Relaxed point defects in BaCu2S2 (C2/m)

Each is one defect in a periodic cell, named by the atoms that it adds and removes. Nearby atoms may have rearranged, and its site needn't be the most stable one. Unless it was free, the lattice is the bulk crystal's, which may come from another functional.

One interstitial H atom (Ba12Cu24HS24, charge +1), loosely relaxed in r2SCAN:
61
Lattice="7.6506 -5.9358 0.0009 7.6506 5.9358 0.0009 1.1192 -5.9358 13.9946" pbc="T T T"
Cu 8.936 -3.963 0.176
Cu 8.925 3.973 0.191
Cu 8.986 0 0.256
S 5.515 -1.997 0.612
S 5.496 1.977 0.625
S 13.105 -0.008 0.681
Cu 7.645 -5.942 1.32
Cu 7.653 -1.972 1.381
Cu 7.644 1.983 1.361
Ba 11.196 -1.992 2.236
Ba 3.551 -0.007 2.224
Ba 11.208 1.992 2.241
S 8.498 -3.954 2.444
S 8.495 0.002 2.483
S 8.496 3.955 2.455
S 12.156 -3.971 4.405
S 4.503 -1.96 4.412
S 12.122 -0.003 4.402
Ba 7.568 -5.931 4.793
Ba 7.614 -1.973 4.847
Ba 7.62 1.978 4.851
Cu 4.728 -3.948 5.63
Cu 12.417 -1.992 5.6
Cu 4.779 0.009 5.642
Cu 10.788 -3.971 6.205
Cu 3.144 -1.965 6.222
Cu 10.831 -0.003 6.253
S 9.861 -5.937 6.942
S 2.303 -3.964 6.984
S 6.565 -3.944 6.989
S 9.946 -1.974 6.973
S 14.211 -1.99 7.002
S 6.602 0.002 7.045
Cu 5.713 -5.924 7.703
Cu 13.308 -3.975 7.728
Cu 5.676 -1.967 7.733
Cu 11.67 -5.932 8.321
Cu 11.783 -1.951 8.334
Cu 4.121 -3.97 8.38
Ba 8.871 -7.962 9.086
Ba 8.871 -3.908 9.084
Ba 8.954 -0.006 9.178
S 11.945 -3.96 9.543
S 4.304 -1.963 9.544
S 4.491 -5.932 9.61
H 6.909 -5.92 10.793
S 7.839 -9.903 11.49
S 7.85 -1.973 11.505
S 8.068 -5.934 11.555
Ba 5.072 -7.994 11.825
Ba 12.838 -5.93 11.751
Ba 5.08 -3.876 11.831
Cu 8.71 0.006 12.625
Cu 8.681 -8.094 12.695
Cu 8.687 -3.797 12.694
S 10.833 -7.875 13.313
S 3.22 -5.938 13.314
S 10.834 -3.984 13.335
Cu 7.398 -9.967 13.809
Cu 7.398 -1.931 13.819
Cu 7.462 -5.94 13.873

One interstitial H atom (Ba12Cu24HS24, charge -1), relaxed in r2SCAN:
61
Lattice="7.6506 -5.9358 0.0009 7.6506 5.9358 0.0009 1.1192 -5.9358 13.9946" pbc="T T T"
Cu 8.964 3.962 0.038
Cu 8.972 -3.958 0.181
Cu 8.983 0.008 0.173
S 5.502 -1.986 0.663
S 13.104 0.006 0.663
S 5.451 1.959 0.669
Cu 7.632 -5.924 1.297
Cu 7.661 -1.971 1.343
Cu 7.634 1.974 1.291
Ba 11.215 -1.981 2.233
Ba 3.52 -0.028 2.238
Ba 11.177 1.998 2.243
S 8.449 3.959 2.253
S 8.515 0.001 2.444
S 8.513 -3.952 2.451
S 12.106 -3.973 4.433
S 4.545 -1.98 4.412
S 12.107 0.009 4.438
Ba 7.605 -5.963 4.833
Ba 7.58 -1.975 4.83
Ba 7.605 2.002 4.833
H 1.383 -1.979 4.89
Cu 12.418 -1.983 5.592
Cu 4.634 -0.067 5.747
Cu 4.618 -3.883 5.782
Cu 2.703 -1.981 5.786
Cu 10.798 -3.917 6.279
Cu 10.799 -0.049 6.284
S 9.958 -5.912 7.008
S 2.301 -3.988 7.004
S 6.562 -3.951 7.018
S 9.849 -1.982 6.999
S 6.555 -0.005 7.022
S 14.152 -1.979 7.077
Cu 5.643 -5.89 7.762
Cu 13.299 -3.995 7.771
Cu 5.68 -1.985 7.761
Cu 11.739 -1.98 8.292
Cu 11.706 -5.932 8.455
Cu 4.035 -3.965 8.461
Ba 8.889 -7.912 9.11
Ba 8.858 -3.967 9.156
Ba 8.858 -0.002 9.162
S 4.313 -5.956 9.601
S 11.962 -3.94 9.605
S 4.339 -1.98 9.587
S 7.911 -9.891 11.52
S 7.921 -5.945 11.525
S 7.918 -1.983 11.543
Ba 5.231 -7.91 11.779
Ba 12.872 -5.933 11.774
Ba 5.226 -3.966 11.776
Cu 8.778 -3.971 12.613
Cu 8.76 0.014 12.636
Cu 8.741 -7.93 12.66
S 10.916 -7.913 13.317
S 3.295 -5.908 13.278
S 10.954 -3.976 13.283
Cu 7.447 -9.911 13.814
Cu 7.443 -5.928 13.811
Cu 7.462 -1.99 13.828
